Relaxed surfaces of Y4Ge3 (I-43d)

Miller indices refer to the conventional cell with roughly a = 8.9 Å. A slab's termination, or an adsorbate's site, needn't be the most stable one. Unless it was free, the lattice is the bulk crystal's, which may come from another functional.

A (100) slab with Y4 beyond the crystal's formula (Ge30Y44), relaxed in r2SCAN:
74
Lattice="8.8472 0 0 0 17.6943 0 0 0 27.4236" pbc="T T F"
Y 6.102 1.406 7.878
Y 2.745 3.018 7.878
Ge 0 2.212 8.337
Y 8.35 4.956 8.841
Y 0.503 8.303 8.846
Y 8.344 13.815 8.846
Y 0.497 17.162 8.841
Ge 2.285 5.784 9.048
Ge 6.562 16.334 9.048
Ge 6.711 7.49 9.219
Ge 2.136 14.628 9.219
Y 5.048 5.036 9.928
Y 3.98 8.271 9.901
Y 4.868 13.847 9.901
Y 3.799 17.082 9.928
Ge 4.424 2.212 10.294
Ge 4.424 11.059 10.49
Y 7.165 10.487 10.791
Y 1.682 11.631 10.791
Y 7.209 1.71 11.042
Y 1.638 2.713 11.042
Ge 1.139 8.864 11.486
Ge 7.708 13.254 11.486
Ge 7.805 4.436 11.574
Ge 1.043 17.681 11.574
Y 1.682 6.056 12.027
Y 7.165 16.062 12.027
Y 7.261 7.232 12.09
Y 1.587 14.886 12.09
Ge 4.457 6.62 12.549
Ge 4.39 15.498 12.549
Y 3.887 9.426 13.096
Y 4.96 12.692 13.096
Y 3.82 0.583 13.17
Y 5.028 3.841 13.17
Ge 6.687 9.944 13.653
Ge 2.16 12.174 13.653
Ge 6.584 1.097 13.77
Ge 2.264 3.327 13.77
Y 0.536 0.579 14.328
Y 8.311 3.845 14.328
Y 0.604 9.43 14.254
Y 8.243 12.688 14.254
Ge 0.034 6.65 14.875
Ge 8.813 15.467 14.875
Y 2.837 6.039 15.333
Y 6.01 16.079 15.333
Y 6.105 7.215 15.397
Y 2.742 14.903 15.397
Ge 3.381 8.834 15.85
Ge 5.466 13.284 15.85
Ge 3.285 0.017 15.937
Ge 5.562 4.407 15.937
Y 6.062 10.557 16.382
Y 2.785 11.561 16.382
Y 6.106 1.64 16.632
Y 2.741 2.784 16.632
Ge 0 2.212 16.934
Ge 0 11.059 17.13
Y 8.403 5 17.522
Y 0.625 8.235 17.496
Y 8.223 13.883 17.496
Y 0.444 17.118 17.522
Ge 2.287 5.781 18.204
Ge 6.56 16.337 18.204
Ge 6.709 7.487 18.375
Ge 2.138 14.631 18.375
Y 4.927 4.968 18.578
Y 3.927 8.314 18.582
Y 4.92 13.803 18.582
Y 3.921 17.15 18.578
Ge 4.424 11.059 19.087
Y 7.169 10.253 19.545
Y 1.679 11.865 19.545

A (100) slab with Y2 beyond the crystal's formula (Ge30Y42), relaxed in r2SCAN:
72
Lattice="8.8472 0 0 0 17.6943 0 0 0 27.4236" pbc="T T F"
Y 2.774 3.305 7.966
Ge 0.273 2.265 8.339
Y 8.439 5.009 8.808
Y 0.426 17.149 8.822
Y 0.504 8.44 8.87
Y 8.391 13.808 8.901
Ge 2.324 5.995 8.988
Ge 6.736 7.52 9.226
Ge 2.173 14.725 9.199
Ge 6.603 16.217 9.176
Y 3.992 8.355 9.931
Y 4.873 13.861 9.941
Y 3.877 17.114 9.924
Y 5.046 5.187 10.052
Ge 4.278 2.356 10.263
Y 7.039 1.702 10.604
Ge 4.4 11.095 10.563
Y 7.146 10.511 10.836
Y 1.659 11.618 10.959
Y 1.501 2.668 11.062
Ge 7.741 4.4 11.48
Ge 1.121 8.859 11.542
Ge 7.755 13.237 11.54
Ge 1.07 17.636 11.545
Y 1.692 6.048 11.988
Y 7.185 16.089 12.042
Y 7.274 7.234 12.114
Y 1.612 14.881 12.093
Ge 4.444 6.649 12.593
Ge 4.397 15.494 12.552
Y 3.814 0.584 13.126
Y 4.999 3.817 13.124
Y 4.948 12.702 13.147
Y 3.85 9.444 13.181
Ge 6.603 1.127 13.582
Ge 6.655 9.928 13.671
Ge 2.232 3.342 13.752
Ge 2.18 12.143 13.842
Y 8.274 3.827 14.242
Y 0.525 0.569 14.276
Y 0.575 9.453 14.299
Y 8.237 12.687 14.297
Ge 0.02 6.622 14.83
Ge 8.821 15.471 14.872
Y 2.851 6.037 15.309
Y 6.036 16.084 15.33
Y 6.116 7.223 15.435
Y 2.762 14.876 15.381
Ge 3.332 0.034 15.884
Ge 5.545 4.412 15.881
Ge 3.318 8.87 15.944
Ge 5.493 13.329 15.879
Y 5.925 10.603 16.361
Y 6.082 1.653 16.464
Y 2.723 2.76 16.587
Y 2.615 11.568 16.819
Ge 8.824 2.175 16.86
Ge 8.702 10.915 17.16
Y 0.623 8.084 17.372
Y 8.415 4.916 17.493
Y 8.301 13.851 17.499
Y 0.45 17.104 17.483
Ge 2.313 5.751 18.198
Ge 2.179 14.748 18.247
Ge 6.597 16.24 18.225
Ge 6.748 7.275 18.436
Y 3.967 17.157 18.523
Y 4.927 4.831 18.553
Y 4.015 8.261 18.616
Y 4.849 13.816 18.601
Ge 4.696 11.006 19.085
Y 7.198 9.966 19.458
